Relaxed surfaces of Mg9Hg8Br18 (P-31m)

Miller indices refer to the conventional cell with roughly a = 6.6 Å, c = 26.3 Å. A slab's termination, or an adsorbate's site, needn't be the most stable one. Unless it was free, the lattice is the bulk crystal's, which may come from another functional.

A (0001) slab (18 Br, 8 Hg and 9 Mg atoms), relaxed in r2SCAN:
35
Lattice="6.6755 0 0 -3.3377 5.7811 0 0 0 37.5706" pbc="T T F"
Br 4.447 0 7.16
Br 1.114 1.93 7.16
Br -2.224 3.851 7.16
Mg 0 0 8.649
Mg 3.338 1.927 8.66
Mg 0 3.854 8.66
Br 2.219 0 10.153
Br -1.109 1.921 10.153
Br 2.228 3.86 10.153
Hg 0 0 13.723
Hg 3.338 0 13.72
Hg -1.669 2.891 13.72
Hg 1.669 2.89 13.72
Br 4.454 0 17.289
Br 1.111 1.924 17.289
Br -2.227 3.857 17.289
Mg 0 0 18.785
Mg 3.338 1.927 18.785
Mg 0 3.854 18.785
Br 2.222 0 20.282
Br -1.111 1.924 20.282
Br 2.227 3.857 20.282
Hg 0 0 23.847
Hg 3.337 0 23.851
Hg -1.669 2.89 23.851
Hg 1.669 2.891 23.851
Br 4.457 0 27.418
Br 1.109 1.921 27.418
Br -2.228 3.86 27.418
Mg 0 0 28.921
Mg 3.338 1.927 28.911
Mg 0 3.854 28.911
Br 2.228 0 30.411
Br -1.114 1.93 30.411
Br 2.224 3.851 30.411
